Relaxed crystal structures

Ca2MnN2 (I4/mmm), relaxed in r2SCAN+rVV10:
{"group": "I4/mmm", "cell": {"a": 3.505, "c": 12.852}, "sites": [["Mn", "2a", 0, 0, 0], ["N", "4e", 0, 0, 0.1449], ["Ca", "4e", 0, 0, 0.3368]]}

Li4CoMn2N3 (C2), relaxed in r2SCAN+rVV10:
{"group": "C2", "cell": {"a": 7.872, "b": 6.14, "c": 5.221, "beta": 107.83}, "sites": [["N", "2a", 0, 0, 0], ["Mn", "4c", 0.1491, -0.0154, 0.7821], ["N", "4c", 0.3436, 0.0544, 0.6672], ["Co", "2b", 0, 0.6232, 0.5], ["Li", "2a", 0, 0.318, 0], ["Li", "4c", 0.2901, 0.3988, 0.6701], ["Li", "2a", 0, 0.6845, 0]]}

Li4MnO4F (I-4), relaxed in r2SCAN+rVV10:
{"group": "I-4", "cell": {"a": 6.782, "c": 4.394}, "sites": [["Mn", "2a", 0, 0, 0], ["F", "2c", 0, 0.5, 0.25], ["O", "8g", 0.1833, 0.0898, 0.2207], ["Li", "8g", 0.4028, 0.2, -0.0064]]}

Be4MnN4F (I-4), relaxed in r2SCAN+rVV10:
{"group": "I-4", "cell": {"a": 6.339, "c": 4.051}, "sites": [["Mn", "2a", 0, 0, 0], ["F", "2c", 0, 0.5, 0.25], ["N", "8g", 0.204, 0.103, 0.2512], ["Be", "8g", 0.3928, 0.2163, 0.0205]]}

Zn4MnN4F (I-4), relaxed in r2SCAN+rVV10:
{"group": "I-4", "cell": {"a": 7.085, "c": 4.615}, "sites": [["Mn", "2a", 0, 0, 0], ["F", "2c", 0, 0.5, 0.25], ["N", "8g", 0.1853, 0.0912, 0.2219], ["Zn", "8g", 0.3876, 0.2239, 0.022]]}

Zn2MnGa2N5 (P1), relaxed in r2SCAN+rVV10:
{"group": "P1", "cell": {"a": 5.467, "b": 5.462, "c": 5.484, "alpha": 99.75, "beta": 99.57, "gamma": 131.53}, "sites": [["Mn", "1a", 0, 0, 0], ["Ga", "1a", 0.1896, 0.3921, 0.599], ["Ga", "1a", 0.6061, 0.2068, 0.7961], ["Zn", "1a", 0.795, 0.596, 0.3963], ["Zn", "1a", 0.4058, 0.8043, 0.1982], ["N", "1a", 0.3046, 0.4024, 0.2799], ["N", "1a", 0.1542, 0.0582, 0.7248], ["N", "1a", 0.5781, 0.8597, 0.8896], ["N", "1a", 0.948, 0.6735, 0.0838], ["N", "1a", 0.7555, 0.2518, 0.5066]]}

Mg4MnN4F (I-4), relaxed in r2SCAN+rVV10:
{"group": "I-4", "cell": {"a": 7.197, "c": 4.694}, "sites": [["Mn", "2a", 0, 0, 0], ["F", "2c", 0, 0.5, 0.25], ["N", "8g", 0.1836, 0.0903, 0.2157], ["Mg", "8g", 0.3954, 0.2155, 0.0069]]}

Zn4MnO2N3 (P1), relaxed in r2SCAN+rVV10:
{"group": "P1", "cell": {"a": 5.464, "b": 5.482, "c": 5.47, "alpha": 99.45, "beta": 99.82, "gamma": 131.04}, "sites": [["Mn", "1a", 0.99, 0.987, 0.991], ["Zn", "1a", 0.198, 0.3968, 0.6113], ["Zn", "1a", 0.5999, 0.2038, 0.8048], ["Zn", "1a", 0.8051, 0.6076, 0.3977], ["Zn", "1a", 0.3993, 0.8044, 0.1857], ["O", "1a", 0.3072, 0.4052, 0.2719], ["N", "1a", 0.13, 0.0346, 0.721], ["N", "1a", 0.5875, 0.861, 0.8983], ["N", "1a", 0.9552, 0.68, 0.0921], ["O", "1a", 0.744, 0.2461, 0.4929]]}

Li4MnO4F (I-4), relaxed in HSE06:
{"group": "I-4", "cell": {"a": 6.826, "c": 4.418}, "sites": [["Mn", "2a", 0, 0, 0], ["F", "2c", 0, 0.5, 0.25], ["O", "8g", 0.1814, 0.0881, 0.2181], ["Li", "8g", 0.402, 0.2005, -0.007]]}

Mg2MnAl2N5 (C2), relaxed in r2SCAN+rVV10:
{"group": "C2", "cell": {"a": 10.245, "b": 4.505, "c": 6.885, "beta": 135.2}, "sites": [["Mn", "2a", 0, 0, 0], ["N", "4c", 0.0735, 0.2271, 0.8859], ["N", "4c", 0.8138, 0.7697, 0.7063], ["N", "2b", 0, 0.6945, 0.5], ["Mg", "4c", 0.1985, -0.0159, 0.7955], ["Al", "4c", 0.6032, -0.0008, 0.4039]]}
